Relaxed structures from a DFT study of gaseous Ru(chd)(CO); name: carbonyl(1,3-cyclohexadiene)ruthenium

They can include metastable forms and fragments. An ion may have rearranged or come apart. Learned potentials proposed many of the starting structures.

The neutral form of Ru(chd)(CO) (7 C, 8 H, 1 O and 1 Ru atoms, singlet), relaxed in ωB97X-D3(BJ):
17
pbc="F F F"
Ru -0.445 -1.55 -0.603
C 0.296 1.303 -0.471
C -0.519 1.039 0.811
C -0.493 -0.45 1.146
C 0.788 -1.137 1.111
C 1.531 -0.896 -0.056
C 0.872 -0.008 -1
H 1.112 2.024 -0.287
H -0.343 1.745 -1.251
H -0.129 1.623 1.664
H -1.567 1.348 0.673
H -1.177 -0.753 1.95
H 1.088 -1.899 1.838
H 2.44 -1.461 -0.288
H 1.332 0.06 -1.995
C -1.968 -0.827 -1.421
O -2.819 -0.161 -1.822

The cation of Ru(chd)(CO) (7 C, 8 H, 1 O and 1 Ru atoms, charge +1, doublet), relaxed in ωB97X-D3(BJ):
17
pbc="F F F"
Ru -1.213 0.025 0.892
C 1.177 1.121 0.24
C 0.733 0.648 -1.152
C -0.381 -0.375 -1.016
C -0.209 -1.483 -0.145
C 0.605 -1.251 1.029
C 1.031 0.043 1.29
H 2.216 1.492 0.239
H 0.576 2.003 0.557
H 1.57 0.175 -1.694
H 0.401 1.5 -1.76
H -1.052 -0.506 -1.871
H -0.694 -2.449 -0.308
H 0.688 -2.027 1.795
H 1.438 0.257 2.285
C -2.953 0.338 0.081
O -3.933 0.489 -0.463

The anion of Ru(chd)(CO) (7 C, 8 H, 1 O and 1 Ru atoms, charge -1, doublet), relaxed in ωB97X-D3(BJ):
17
pbc="F F F"
Ru -0.523 -1.498 -0.613
C 0.339 1.325 -0.46
C -0.473 1.078 0.836
C -0.48 -0.401 1.222
C 0.754 -1.143 1.108
C 1.502 -0.915 -0.084
C 0.923 0.025 -1.014
H 1.149 2.059 -0.264
H -0.308 1.774 -1.233
H -0.058 1.691 1.664
H -1.517 1.408 0.698
H -1.11 -0.639 2.091
H 1.033 -1.94 1.808
H 2.375 -1.532 -0.331
H 1.442 0.137 -1.977
C -2.049 -0.96 -1.472
O -2.998 -0.47 -1.976
